Relaxed structures: amorphous SiO2/HfO2 with an oxide layer of 50% Ba and 50% Lu

Each slab has the added oxide between SiO2 below and HfO2 above. Learned potentials melted, quenched and relaxed it. DFT then relaxed only its middle, for up to 12 steps.

A slab (Ba4Hf24Lu4O106Si24), relaxed in r2SCAN:
162
Lattice="10.5 0 0 0 10.5 0 0 0 29" pbc="T T F"
O 10.209 9.089 5.146
O 7.659 10.104 5.137
O 9.969 1.146 5.234
O 5.078 9.391 5.211
O 5.818 1.536 5.251
O 4.571 6.675 5.328
O 2.568 8.235 5.347
O 1.618 2.688 5.497
Si 6.171 0 5.713
O 4.926 4.071 5.698
O 2.42 5.132 5.738
Si 9.177 10.267 5.667
Si 4.148 8.184 5.801
O 7.561 3.459 5.886
Si 1.2 8.951 5.861
O 1.77 10.483 5.873
Si 0.911 1.338 6.003
Si 6.017 2.934 6.091
Si 4.015 5.354 6.116
Si 1.333 4.062 6.332
O 10.188 4.301 6.338
Si 8.727 3.839 6.975
O 0.701 8.116 7.165
O 6.209 0.022 7.343
O 9.097 10.41 7.307
O 4.386 8.223 7.424
O 0.667 1.459 7.603
O 5.759 2.565 7.661
O 4.184 5.686 7.725
O 8.077 5.046 7.837
O 8.884 2.545 7.949
O 1.819 3.884 7.853
Si 9.695 1.157 8.193
Si 5.887 1.155 8.452
Si 4.749 7.035 8.484
O 0.851 6.179 8.722
O 6.361 6.863 8.694
Si 0.97 7.788 8.7
O 2.346 8.526 9.04
Si 1.398 4.736 9.162
Si 7.349 5.64 9.225
O 7.207 1.085 9.412
O 4.62 0.923 9.456
O 9.995 0.751 9.699
O 10.408 8.356 9.788
O 6.519 4.418 9.909
O 0.267 3.883 9.98
O 4.256 7.253 10.02
O 2.569 5.091 10.197
O 8.274 6.157 10.505
Si 3.066 8.24 10.459
Si 4.453 0.415 11.017
Si 7.133 0.96 11.011
O 4.372 3.611 11.115
O 3.537 9.611 11.081
Si 9.921 0.631 11.276
Si 5.963 3.852 11.331
Si 0.379 8.337 11.348
O 1.889 7.728 11.449
O 5.972 10.431 11.455
O 6.742 2.407 11.629
Si 0.219 3.611 11.582
Si 3.083 4.458 11.594
O 8.418 0.303 11.682
O 0.358 9.92 11.839
O 10.305 2.065 11.925
O 1.756 3.619 12.128
Si 8.848 6.143 12.069
O 4.026 1.331 12.222
O 9.682 4.678 12.235
O 9.969 7.338 12.166
O 6.185 4.715 12.634
O 3.434 5.421 12.816
O 8.036 6.39 13.417
Ba 1.935 1.06 13.658
Lu 5.74 0.911 13.784
Hf 4.821 4.957 14.24
O 6.028 9.37 14.37
O 7.632 1.244 14.494
O 5.559 3.088 14.734
Ba 8.133 3.602 14.706
O 2.169 8.486 14.784
O 0.235 3.35 14.904
O 5.24 6.685 15.032
Lu 7.213 7.669 15.013
Ba 1.521 5.758 15.076
O 4.114 0.77 15.214
O 3.441 4.139 15.45
O 0.582 0.45 15.627
Lu 4.259 8.961 15.605
O 8.918 8.881 15.863
Hf 0.948 9.1 16.244
Hf 4.287 2.47 16.337
Lu 7.632 0.267 16.381
Hf 0.315 2.285 16.478
O 0.293 7.082 16.917
O 2.327 2.042 17.04
O 7.638 6.673 16.979
O 5.805 9.336 17.041
O 9.009 1.811 17.052
O 6.098 1.946 17.229
O 2.73 9.395 17.157
O 2.544 6.028 17.704
Hf 9.092 8.073 17.768
O 0.582 3.714 18.066
O 0.245 9.362 18.184
O 5.298 5.72 18.338
O 8.002 9.658 18.302
O 4.123 3.146 18.473
Hf 0.764 5.886 18.728
Hf 7.167 5.944 18.834
Hf 2.238 2.737 18.933
O 9.316 6.368 18.954
Hf 5.954 9.483 19.033
O 4.338 0.3 19.102
Hf 2.679 9.55 19.098
Hf 5.859 2.406 19.177
Hf 3.696 6.267 19.268
O 4.261 8.197 19.264
Ba 9.548 0.789 19.5
O 7.033 4.02 19.617
O 1.767 0.889 19.692
O 1.823 7.55 19.711
O 6.96 7.713 19.712
O 6.875 0.805 19.787
O 2.159 4.593 19.811
O 0.37 2.523 21.378
O 5.62 2.526 21.382
O 0.375 6.026 21.38
O 5.623 6.024 21.381
O 0.372 9.528 21.38
O 5.623 9.527 21.382
O 2.898 2.525 21.579
O 8.149 2.524 21.577
O 2.902 6.023 21.578
O 8.151 6.025 21.575
O 2.901 9.525 21.578
O 8.15 9.525 21.584
Hf 1.787 0.774 21.863
Hf 7.038 0.774 21.867
Hf 1.788 4.275 21.864
Hf 7.037 4.274 21.864
Hf 1.79 7.774 21.864
Hf 7.039 7.774 21.866
Hf 4.373 2.524 22.969
Hf 9.624 2.523 22.965
Hf 4.375 6.023 22.968
Hf 9.624 6.023 22.965
Hf 4.375 9.525 22.967
Hf 9.627 9.523 22.968
O 0.423 0.775 23.337
O 5.671 0.776 23.339
O 0.42 4.274 23.335
O 5.67 4.273 23.338
O 0.422 7.776 23.336
O 5.672 7.773 23.338
O 3.23 0.775 23.39
O 8.481 0.776 23.393
O 3.228 4.275 23.393
O 8.479 4.274 23.388
O 3.231 7.775 23.39
O 8.481 7.772 23.392

A slab (Ba4Hf24Lu4O106Si24), relaxed in r2SCAN:
162
Lattice="10.5 0 0 0 10.5 0 0 0 30" pbc="T T F"
O 7.376 3.233 5.385
O 6.539 0.26 5.793
Si 7.037 1.801 6.17
O 9.09 5.178 6.285
O 6.461 5.6 6.339
Si 7.638 4.477 6.426
O 8.537 1.467 6.698
O 4.227 7.091 6.799
O 10.352 9.984 6.755
O 5.668 2.308 6.91
O 6.605 8.215 6.858
O 0.634 2.072 6.978
O 10.481 7.232 7.013
Si 6.073 9.755 7.01
O 4.453 9.65 7.147
Si 5.798 6.813 7.168
Si 9.944 0.983 7.285
O 2.06 8.692 7.28
O 3.15 3.108 7.375
O 0.946 4.693 7.387
Si 10.15 5.696 7.41
Si 0.469 8.68 7.53
Si 3.575 8.362 7.617
Si 1.544 3.213 7.716
O 7.687 3.846 7.924
Si 4.573 2.698 8.036
O 6.627 10.364 8.425
O 5.784 6.479 8.775
O 9.738 0.863 8.885
O 9.519 5.755 8.904
O 4.537 1.378 8.992
O 5.279 3.87 8.95
O 0.088 8.867 9.112
O 3.736 7.984 9.206
O 1.504 2.949 9.304
Si 6.876 3.673 9.308
Si 5.978 0.838 9.557
O 6.999 2.123 9.784
Si 0.103 10.338 9.815
O 1.639 0.383 9.862
Si 4.964 7.204 9.994
O 7.315 4.879 10.287
Si 8.933 5.186 10.294
Si 1.969 1.871 10.458
O 4.042 6.137 10.849
O 9.418 3.755 10.885
O 6.037 7.839 10.965
O 5.605 0.358 11.07
O 3.423 1.991 11.153
O 1.369 6.232 11.32
O 9.973 10.37 11.324
O 9.257 6.304 11.431
O 1.02 2.007 11.765
Si 2.863 6.516 11.936
Si 4.522 1.161 12.08
O 2.864 8.109 12.295
Si 0.135 6.073 12.357
Si 0.046 0.922 12.511
Ba 7.895 8.498 12.463
Si 9.305 3.591 12.556
Ba 5.68 5.024 12.758
O 3.729 0.03 12.948
O 9.327 1.973 12.88
O 0.12 4.524 12.922
O 5.216 2.247 13.015
O 3.135 5.566 13.175
O 8.003 4.153 13.272
O 0.012 7.123 13.529
Si 3.498 8.998 13.503
O 0.625 0.156 13.726
O 4.966 8.332 13.755
Ba 2.333 3.347 14.229
O 6.938 6.818 14.422
Ba 7.255 1.751 14.715
O 2.581 8.976 14.841
Si 5.995 8.028 14.998
O 6.858 9.406 15.248
Lu 1.077 7.229 15.354
O 9.791 4.004 15.542
Lu 8.261 5.416 15.713
O 0.782 1.979 15.778
O 2.298 5.523 15.868
Lu 1.255 10.476 15.882
O 10.31 9.048 16.033
O 6.889 3.863 16.339
O 5.216 7.875 16.392
O 10.008 6.539 16.523
Si 10.314 2.955 16.646
O 3.455 2.878 16.773
O 6.025 1.076 16.993
O 8.993 2.136 17.172
O 7.654 6.806 17.332
Hf 6.062 9.492 17.362
Hf 2.666 4.625 17.497
Hf 9.341 8.113 17.562
O 0.768 3.644 17.824
Hf 7.113 2.57 17.868
O 1.942 0.594 18.021
O 7.964 9.649 18.055
Hf 3.796 1.598 18.276
O 4.433 10.129 18.327
O 4.56 5.271 18.429
O 0.664 8.633 18.485
Hf 6.396 6.138 18.707
O 1.513 5.829 18.806
O 7.772 4.286 18.94
O 5.936 8.023 19.069
O 5.359 2.646 19.198
O 2.864 3.153 19.405
O 7.905 1.6 19.644
O 9.174 7.943 19.703
Hf 1.41 10.177 19.728
Hf 0.756 7.211 19.978
Hf 1.159 4.135 20.116
Hf 8.224 9.874 20.09
Hf 4.526 4.2 20.241
O 2.39 8.37 20.233
Lu 4.491 9.133 20.245
O 10.33 2.739 20.388
Hf 8.507 3.248 20.462
O 10.071 0.024 20.612
O 3.059 0.408 20.6
O 6.17 5.429 20.637
O 10.195 5.501 20.71
O 6.398 10.272 20.74
O 2.892 5.268 20.814
O 1.202 4.154 22.345
O 4.696 4.155 22.344
O 8.199 4.159 22.339
O 1.197 9.405 22.342
O 4.705 9.406 22.34
O 8.195 9.407 22.342
O 1.198 1.43 22.542
O 4.702 1.43 22.536
O 8.199 1.435 22.527
O 1.202 6.68 22.538
O 4.699 6.682 22.534
O 8.198 6.683 22.535
Hf 2.948 0.317 22.825
Hf 6.451 0.315 22.825
Hf 9.947 0.317 22.826
Hf 2.95 5.565 22.83
Hf 6.448 5.567 22.825
Hf 9.949 5.568 22.825
Hf 1.199 2.903 23.929
Hf 4.701 2.899 23.927
Hf 8.199 2.901 23.921
Hf 1.199 8.151 23.925
Hf 4.7 8.151 23.925
Hf 8.198 8.152 23.926
O 6.454 1.75 24.35
O 2.948 4.193 24.303
O 6.447 4.192 24.295
O 9.947 4.195 24.297
O 2.949 9.444 24.294
O 6.448 9.443 24.3
O 9.944 9.444 24.297
O 2.951 1.752 24.353
O 9.944 1.753 24.352
O 2.951 7.003 24.353
O 6.448 7.001 24.352
O 9.949 7.003 24.351

A slab (Ba4Hf24Lu4O106Si24), relaxed in r2SCAN:
162
Lattice="10.5 0 0 0 10.5 0 0 0 30" pbc="T T F"
O 6.931 1.698 5.457
O 6.355 4.455 5.686
O 7.755 9.486 5.681
O 8.863 3.273 5.806
O 6.727 7.056 5.956
O 9.401 7.14 6.043
Si 7.271 3.165 6.101
Si 6.895 0.259 6.258
O 0.881 2.665 6.293
Si 8.002 7.991 6.342
O 5.298 10.439 6.26
O 4.234 6.1 6.371
Si 5.842 5.8 6.501
O 1.516 6.285 6.509
O 3.029 1.208 6.878
Si 10.006 3.238 6.943
O 3.01 3.944 6.901
Si 10.464 6.344 7.05
Si 2.876 5.554 7.094
Si 2.219 2.569 7.212
O 10.113 4.796 7.389
Si 4.367 0.51 7.464
O 7.133 3.147 7.713
O 7.339 0.576 7.817
O 8.03 8.326 7.927
O 6.109 5.636 8.088
O 9.803 2.257 8.261
O 5.075 1.674 8.366
O 4.183 9.731 8.426
O 10.271 7.116 8.474
Si 6.678 1.872 8.584
O 2.779 5.827 8.694
O 1.797 2.549 8.792
O 0.623 0.161 9.14
Si 8.895 7.682 9.132
Si 0.456 1.758 9.285
Si 6.093 6.487 9.493
O 4.895 7.586 9.465
O 2.111 8.555 9.615
Si 3.762 8.773 9.644
O 7.648 6.968 9.896
O 7.24 1.937 10.083
Si 0.785 9.388 10.138
Si 2.401 5.182 10.194
O 9.73 8.692 10.158
O 0.842 4.661 10.292
O 3.591 4.057 10.514
O 5.776 5.509 10.705
O 0.117 2.192 10.788
O 4.065 9.484 11.049
O 8.741 3.897 11.223
Si 10.432 3.735 11.338
Si 7.53 2.804 11.436
O 2.572 6.279 11.392
Si 4.878 4.433 11.47
O 0.973 9.945 11.618
O 6 3.297 11.845
Ba 8.052 9.338 12.312
O 7.957 1.777 12.619
Si 4.203 9.114 12.634
O 0.474 3.925 12.804
O 4.222 4.908 12.87
Si 3.259 6.266 12.912
O 4.336 7.506 12.852
O 7.556 7.29 13.25
O 5.475 9.857 13.223
Si 1.293 10.125 13.232
O 2.825 9.539 13.401
O 1.486 1.164 13.694
O 0.105 9.321 13.954
Ba 4.273 1.725 14.088
O 2.342 6.373 14.184
Si 8.156 2.082 14.268
O 8.779 3.567 14.405
Lu 8.143 5.737 14.392
Lu 0.397 2.753 14.573
O 9.328 1.119 14.845
O 6.749 1.811 14.942
O 6.379 5.399 15.321
Ba 5.802 8.08 15.369
O 8.705 7.333 15.779
Lu 9.539 9.469 15.821
O 4.763 0.2 16.128
O 4.599 3.102 16.235
Lu 1.999 6.936 16.258
O 1.298 3.399 16.381
O 7.545 9.907 16.656
O 0.147 5.916 16.784
Hf 6.447 1.087 16.851
O 3.536 8.304 16.886
O 0.686 8.843 16.901
O 3.659 5.531 17.047
Hf 5.935 4.542 17.056
Si 9.182 6.551 17.143
O 8.427 5.134 17.433
Hf 3.061 3.443 17.502
O 6.834 2.846 17.754
Hf 3.814 10.12 17.843
Hf 10.432 4.085 18.034
O 2.685 1.468 18.146
O 6.068 6.346 18.118
O 9.078 7.719 18.296
O 9.494 2.403 18.357
O 1.914 6.996 18.51
Hf 4.172 6.985 18.538
O 5.318 0.818 18.582
O 5.204 8.792 18.681
O 4.731 3.884 18.843
O 1.859 4.198 18.934
Hf 7.221 8.62 18.973
Hf 0.685 8.658 18.962
O 2.479 9.653 19.368
O 7.845 10.388 19.396
O 0.091 10.454 19.612
O 10.217 5.138 19.655
Hf 5.46 2.326 19.81
Hf 9.07 1.328 20
Hf 1.902 1.06 20.098
Ba 7.737 5.2 20.226
Hf 1.621 5.875 20.206
O 3.587 6.682 20.375
O 3.644 2.063 20.623
O 0.367 2.24 20.643
O 7.332 2.456 20.572
O 0.459 7.53 20.591
O 7.252 7.697 20.592
O 5.494 6.205 22.249
O 8.997 6.198 22.25
O 8.992 0.948 22.251
O 1.993 0.954 22.254
O 5.496 0.954 22.253
O 1.988 6.202 22.252
O 1.994 3.479 22.442
O 5.493 3.48 22.44
O 8.993 3.474 22.446
O 1.994 8.729 22.443
O 5.493 8.731 22.441
O 8.995 8.725 22.443
Hf 0.244 2.36 22.735
Hf 3.743 2.363 22.735
Hf 7.242 2.361 22.736
Hf 0.243 7.609 22.736
Hf 3.742 7.614 22.732
Hf 7.242 7.612 22.731
Hf 1.993 4.946 23.834
Hf 5.494 4.947 23.831
Hf 8.994 4.946 23.834
Hf 1.994 10.196 23.835
Hf 5.494 10.197 23.834
Hf 8.993 10.194 23.834
O 0.241 0.986 24.206
O 3.744 0.988 24.206
O 7.244 0.988 24.21
O 0.241 6.236 24.211
O 3.742 6.238 24.202
O 7.243 6.239 24.202
O 0.245 3.795 24.261
O 3.744 3.797 24.26
O 7.24 3.798 24.261
O 0.244 9.045 24.262
O 3.745 9.046 24.262
O 7.242 9.046 24.257

A slab (Ba4Hf24Lu4O106Si24), relaxed in r2SCAN:
162
Lattice="10.5 0 0 0 10.5 0 0 0 30" pbc="T T F"
O 0.493 5.216 5.437
O 2.573 7.153 5.625
O 10.473 7.84 5.88
O 10.097 2.412 6.041
Si 1.056 6.641 6.063
O 5.292 7.533 6.145
O 3.752 9.564 6.177
O 7.954 8.522 6.29
Si 0.107 3.94 6.429
O 7.368 5.939 6.505
Si 3.743 7.962 6.477
O 5.491 1.182 6.644
Si 6.806 7.455 6.761
Si 9.496 8.738 6.833
O 10.063 10.273 6.767
O 2.925 1.389 6.916
Si 4.159 0.345 7.069
Si 9.605 1.288 7.149
O 1.523 3.655 7.133
O 8.011 1.134 7.177
O 6.892 3.44 7.298
O 9.396 4.462 7.367
Si 7.82 4.749 7.53
Si 6.64 1.864 7.575
O 1.114 6.364 7.655
Si 2.595 2.684 7.807
O 3.295 7.754 8.042
O 3.906 3.559 8.126
O 6.683 7.696 8.372
O 9.544 8.254 8.394
O 10.08 1.79 8.643
O 5.128 5.672 8.594
O 4.412 10.347 8.606
Si 2.109 6.927 8.787
O 7.615 5.301 9.049
O 6.284 1.548 9.14
O 2.072 2.208 9.243
Si 4.027 4.717 9.247
Si 6.416 6.373 9.257
O 2.705 5.612 9.517
Si 10.182 7.626 9.738
O 1.29 7.937 9.743
Si 5.18 0.53 9.838
Si 0.602 2.095 9.926
O 10.115 6.019 9.931
O 10.338 3.388 10.599
O 4.484 4.08 10.647
O 6.203 6.819 10.769
O 5.853 9.895 10.798
O 9.389 8.419 10.881
O 0.816 0.951 11.096
O 4.416 1.211 11.062
Si 10.228 4.971 11.189
Ba 7.579 1.82 11.643
O 8.721 5.175 11.903
O 3.04 9.946 12.088
Si 4.699 10.159 12.08
Si 1.574 0.084 12.315
Si 4.602 4.242 12.268
O 0.821 5.257 12.262
Si 5.628 7.011 12.265
Si 9.543 8.944 12.396
O 4.547 5.857 12.555
O 5.072 8.484 12.633
O 5.971 3.477 12.748
O 0.596 9.329 12.67
O 8.546 10.133 12.74
O 3.483 3.566 13.229
Si 8.462 6.102 13.223
O 6.916 6.685 13.252
O 9.265 7.582 13.34
O 5.363 0.472 13.36
O 1.62 1.012 13.667
Lu 4.841 2.377 14.318
O 8.868 5.267 14.526
Ba 6.888 9.163 14.533
Ba 1.293 4.432 14.552
Si 1.44 0.755 15.29
O 10.425 0.304 15.663
O 5.864 3.671 15.801
O 2.382 10.02 15.839
Ba 10.329 7.97 15.929
O 1.898 2.14 15.995
O 4.487 1.45 16.25
Lu 8.089 4.134 16.178
O 1.546 6.259 16.344
O 9.795 2.909 16.602
O 5.587 9.241 16.649
O 8.233 9.728 16.75
Hf 9.192 1.077 17.147
O 7.408 2.042 17.054
Hf 3.98 10.18 17.066
O 8.111 5.906 17.262
Hf 5.569 2.661 17.483
Lu 1.746 2.57 18.066
Lu 1.868 6.293 18.339
Hf 6.957 9.506 18.277
O 3.202 8.532 18.382
O 5.498 0.582 18.502
O 0.333 0.836 18.564
O 3.751 3.342 18.6
O 2.951 0.738 18.74
O 0.856 4.414 18.653
O 6.141 4.41 18.68
O 5.796 7.723 18.694
O 0.557 8.016 18.662
Hf 7.185 6.227 18.936
O 8.303 0.349 19.087
O 8.201 8.126 19.223
Hf 1.711 9.676 19.262
O 3.486 6.046 19.781
O 8.812 2.872 19.851
Hf 4.707 4.388 20.104
O 8.742 5.83 20.142
Hf 10.131 4.304 20.216
Hf 4.436 7.818 20.151
Hf 4.498 0.654 20.273
Hf 9.642 1.149 20.282
Hf 9.818 7.655 20.257
O 0.715 2.533 20.734
O 5.355 2.489 20.701
O 5.837 6.105 20.731
O 0.668 6.16 20.723
O 3.106 9.53 20.695
O 0.246 9.604 20.715
O 5.737 9.589 20.651
O 4.586 0.826 22.364
O 9.837 0.823 22.36
O 4.586 4.33 22.366
O 9.838 4.324 22.356
O 4.586 7.826 22.367
O 9.835 7.824 22.357
O 1.866 0.823 22.564
O 7.116 0.822 22.55
O 1.867 4.321 22.56
O 7.117 4.322 22.551
O 1.867 7.824 22.562
O 7.113 7.82 22.558
Hf 0.754 2.572 22.845
Hf 6.001 2.572 22.841
Hf 0.754 6.072 22.842
Hf 5.999 6.07 22.849
Hf 0.753 9.572 22.845
Hf 6.001 9.572 22.844
Hf 8.587 0.82 23.942
Hf 8.589 4.32 23.941
Hf 8.59 7.819 23.943
Hf 3.34 0.822 23.952
Hf 3.339 4.322 23.953
Hf 3.339 7.823 23.953
O 4.636 2.576 24.318
O 9.885 2.575 24.316
O 4.636 6.073 24.328
O 9.885 6.07 24.313
O 4.638 9.575 24.322
O 9.886 9.569 24.316
O 2.194 2.573 24.377
O 7.443 2.57 24.365
O 2.193 6.073 24.373
O 7.444 6.068 24.371
O 2.195 9.573 24.376
O 7.445 9.573 24.366

A slab (Ba4Hf24Lu4O106Si24), relaxed in r2SCAN:
162
Lattice="10.5 0 0 0 10.5 0 0 0 29" pbc="T T F"
O 1.396 0.926 5.086
O 4.021 1.155 5.128
O 2.792 8.955 5.133
O 6.609 2.054 5.281
O 0.823 3.657 5.391
Si 2.76 0.124 5.546
O 9.337 1.757 5.533
O 4.261 6.503 5.583
O 4.731 3.863 5.656
Si 0.438 2.083 5.776
Si 5.057 2.26 5.814
O 1.676 6.366 5.98
Si 2.963 7.455 5.963
O 9.622 5.495 6.193
Si 7.914 2.068 6.286
Si 0.707 5.04 6.33
Si 5.08 5.308 6.381
O 6.716 5.609 6.394
O 8.079 3.522 6.991
Si 8.201 5.135 6.963
O 2.84 0.066 7.165
O 0.707 1.94 7.358
O 5.08 1.998 7.427
O 3.342 8.028 7.441
O 7.493 1.018 7.477
O 5.368 9.921 7.74
O 1.086 4.467 7.842
O 4.499 5.243 7.91
Si 3.788 9.513 7.934
Si 6.01 0.874 8.156
O 8.447 5.785 8.42
Si 0.792 3.009 8.561
Si 4.793 4.432 9.251
O 2.098 2.664 9.415
O 10.012 2.783 9.504
O 8.807 8.156 9.471
O 3.37 9.652 9.465
O 6.189 3.788 9.575
O 6.036 1.22 9.717
O 9.032 0.265 9.753
Si 8.874 6.561 9.795
O 10.343 6.061 10.214
O 3.68 4.396 10.311
Si 9.421 1.652 10.493
Si 8.642 9.375 10.522
Si 6.458 2.484 10.677
Si 2.501 3.312 10.864
O 8.061 2.375 10.998
Si 3.247 9.384 11.036
O 7.105 9.438 11.047
O 7.916 6.373 11.122
O 3.523 7.793 11.289
O 1.354 4.292 11.378
O 1.821 9.895 11.587
Si 0.389 5.527 11.682
O 9.71 9.246 11.742
O 4.507 10.163 11.747
O 10.332 1.246 11.802
O 2.924 2.213 11.851
O 5.777 2.67 12.048
Si 5.995 9.64 12.232
Si 0.396 10.243 12.31
O 9.543 4.835 12.411
O 0.973 6.698 12.55
O 4.625 5.693 12.688
Si 8.363 5.954 12.666
Si 4.197 7.267 12.678
O 5.633 8.12 12.798
O 6.544 0.075 13.399
O 7.121 5.155 13.352
O 8.888 7.024 13.726
Ba 4.036 1.615 13.809
Ba 8.014 2.621 13.796
Si 5.57 5.15 13.925
O 3.223 7.612 13.906
O 0.511 10.012 13.898
Lu 0.615 7.648 14.409
O 5.418 3.679 14.533
Ba 7.234 8.625 15.031
O 1.597 2.193 15.143
O 5.347 6.225 15.138
O 0.794 5.642 15.447
Hf 3.751 7.438 15.902
O 9.326 3.711 15.977
O 2.013 8.527 16.009
Lu 1.124 0.392 16.139
O 9.417 8.191 16.063
Hf 1.001 3.702 16.276
O 5.026 8.796 16.428
Lu 9.422 5.979 16.465
Ba 5.502 3.953 17.075
O 2.744 3.711 17.355
O 2.65 0.24 17.581
O 0.176 2.077 17.58
O 3.606 6.442 17.616
O 7.767 5.027 17.759
O 7.319 7.489 17.8
O 0.041 10.018 17.887
O 7.342 10.027 17.867
O 7.267 2.272 17.974
O 0.079 4.729 17.974
O 0.051 7.248 17.985
Hf 8.979 3.335 18.158
Lu 1.754 8.612 18.192
Hf 9.019 8.668 18.202
Hf 5.758 8.747 18.325
O 3.793 8.733 18.928
O 4.614 1.996 18.988
Hf 3.199 3.407 19.222
Hf 3.522 0.358 19.397
Hf 7.335 0.87 19.424
Hf 0.271 0.901 19.453
Hf 7.407 6.12 19.469
Hf 0.244 5.988 19.569
O 9.082 1.998 19.731
O 4.843 4.739 19.715
Hf 3.751 6.616 19.658
O 5.695 7.266 19.748
O 2.018 1.91 19.77
O 1.838 7.224 19.842
O 8.942 7.282 19.804
O 8.889 9.986 19.917
O 5.588 10.178 19.862
O 1.915 4.735 20.039
O 8.89 4.662 19.992
O 1.702 9.93 20.023
O 0.115 0.644 21.637
O 3.625 0.644 21.639
O 7.115 0.645 21.64
O 0.119 5.896 21.637
O 3.623 5.893 21.638
O 7.117 5.895 21.638
O 0.119 3.365 21.826
O 3.621 3.363 21.828
O 7.124 3.365 21.83
O 0.115 8.616 21.84
O 3.619 8.615 21.837
O 7.113 8.614 21.839
Hf 1.871 4.479 22.115
Hf 5.372 4.481 22.115
Hf 8.871 4.479 22.116
Hf 1.867 9.727 22.121
Hf 5.367 9.731 22.127
Hf 8.864 9.728 22.123
Hf 0.117 1.892 23.22
Hf 3.619 1.892 23.222
Hf 7.119 1.893 23.224
Hf 0.116 7.138 23.227
Hf 3.618 7.139 23.226
Hf 7.114 7.139 23.227
O 1.867 0.593 23.593
O 5.368 0.597 23.603
O 8.865 0.593 23.596
O 1.868 3.035 23.64
O 5.37 3.039 23.641
O 8.872 3.037 23.646
O 1.867 5.84 23.593
O 5.368 5.842 23.597
O 8.868 5.841 23.595
O 1.867 8.282 23.649
O 5.364 8.286 23.655
O 8.863 8.283 23.651

A slab (Ba4Hf24Lu4O106Si24), relaxed in r2SCAN:
162
Lattice="10.5 0 0 0 10.5 0 0 0 29" pbc="T T F"
O 1.267 0.123 5.079
O 0.49 7.967 5.184
O 6.557 0.323 5.274
O 2.345 2.781 5.251
O 9.202 10.196 5.32
O 3.813 0.568 5.391
O 9.549 5.747 5.572
Si 2.338 1.19 5.709
O 1.743 5.409 5.736
O 5.148 8.707 5.68
Si 0.176 9.542 5.651
O 7.135 4.186 5.897
Si 5.132 10.328 5.936
O 4.388 4.452 5.964
Si 0.481 6.482 5.969
O 7.004 6.656 5.993
Si 2.765 4.144 6.106
Si 7.849 10.387 6.204
Si 8.097 5.47 6.273
Si 6.256 7.944 6.611
Si 5.749 4.013 6.788
O 7.51 8.94 6.875
O 1.971 1.234 7.292
O 5.652 2.505 7.342
O 0.181 9.492 7.265
O 7.8 0.941 7.466
O 0.517 6.892 7.543
O 5.297 0.058 7.562
O 2.685 3.723 7.676
O 8.501 5.274 7.848
O 5.387 7.601 7.942
Si 6.307 1.23 8.113
O 5.978 4.854 8.178
Si 0.326 8.301 8.334
Si 2.272 2.344 8.422
Si 7.297 5.28 8.996
O 1.013 2.833 9.324
O 1.61 8.058 9.338
O 9.506 8.409 9.331
O 3.32 1.756 9.531
Si 5.697 7.862 9.471
O 6.584 1.491 9.68
O 6.782 9.042 9.685
O 6.706 6.573 9.836
O 7.979 4.417 10.154
O 4.286 8.199 10.154
Si 8.281 8.905 10.359
Si 2.702 8.489 10.511
O 2.288 10.056 10.473
O 8.521 10.453 10.79
Si 2.851 0.976 10.915
Si 1.321 3.286 10.868
Si 7.486 1.18 11.024
O 2.548 4.309 11.114
O 10.448 4.028 11.311
O 8.479 2.361 11.531
Si 8.819 3.915 11.454
O 4.951 5.524 11.496
O 1.684 1.887 11.625
O 8.233 7.881 11.584
Ba 0.04 6.744 11.737
O 4.012 0.633 11.943
O 2.392 7.795 11.91
Si 3.871 4.545 12.15
O 6.479 1.021 12.255
O 4.662 3.101 12.348
Lu 6.7 6.341 12.289
O 8.487 4.95 12.629
Si 5.028 1.578 12.791
O 3.299 5.077 13.548
O 5.92 7.726 13.759
Lu 2.573 7.079 14.036
O 0.41 7.19 14.1
O 4.961 1.381 14.349
O 6.496 5.297 14.256
Si 6.097 6.696 15.012
O 0.161 4.136 15.063
Lu 8.703 5.073 15.154
Ba 10.003 1.532 15.528
Ba 4.971 3.621 15.582
Ba 5.786 9.834 15.585
O 2.524 8.36 15.653
O 4.736 6.646 15.87
O 7.424 6.961 15.896
O 2.462 3.27 16.088
O 8.082 3.362 16.117
Si 1.335 4.435 16.118
O 1.907 5.979 16.058
O 8.243 10.324 16.096
Lu 0.348 7.685 16.177
O 9.562 6.016 16.875
Hf 3.339 7.048 17.319
O 0.988 4.315 17.737
O 4.241 8.895 17.66
O 3.84 4.874 17.829
O 9.433 8.499 17.758
O 1.407 1.296 17.936
O 3.938 1.409 17.86
O 6.65 1.451 17.878
O 9.232 1.524 17.924
O 6.831 4.991 17.967
Hf 7.972 6.844 18.005
O 1.623 8.361 17.989
O 6.833 8.562 17.953
Hf 7.869 3.093 18.13
Hf 8.145 10.225 18.08
Hf 2.739 3.09 18.238
Hf 2.797 10.218 18.358
O 4.268 6.87 19.195
O 9.411 3.439 19.447
Hf 5.304 5.033 19.382
Hf 5.444 8.55 19.445
Hf 0.074 1.488 19.455
Hf 5.357 1.467 19.469
Hf 0.174 5.042 19.5
O 9.4 6.617 19.492
Hf 0.178 8.381 19.471
O 9.547 10.188 19.623
O 4.227 3.22 19.655
O 4.181 10.23 19.809
O 1.49 3.172 19.915
O 6.702 3.174 19.875
O 1.414 6.637 19.931
O 6.709 6.768 19.862
O 1.507 10.158 19.929
O 6.755 10.271 19.88
O 0.325 1.458 21.564
O 5.571 1.463 21.57
O 0.317 4.962 21.568
O 5.569 4.957 21.555
O 0.318 8.452 21.57
O 5.572 8.453 21.563
O 2.849 1.456 21.763
O 8.098 1.46 21.758
O 2.843 4.957 21.757
O 8.096 4.96 21.767
O 2.846 8.455 21.758
O 8.097 8.461 21.771
Hf 1.733 3.206 22.047
Hf 6.982 3.21 22.048
Hf 6.984 6.709 22.048
Hf 1.734 10.206 22.049
Hf 1.728 6.707 22.052
Hf 6.985 10.21 22.054
Hf 9.569 1.459 23.147
Hf 4.319 4.956 23.14
Hf 4.317 8.454 23.145
Hf 4.317 1.457 23.153
Hf 9.567 4.958 23.155
Hf 9.569 8.458 23.157
O 0.362 3.21 23.52
O 5.612 3.213 23.52
O 0.361 6.709 23.53
O 5.61 6.703 23.516
O 0.362 10.209 23.52
O 5.611 10.206 23.521
O 3.171 3.208 23.574
O 8.42 3.207 23.577
O 3.17 6.707 23.573
O 8.419 6.71 23.582
O 3.171 10.205 23.576
O 8.422 10.215 23.582
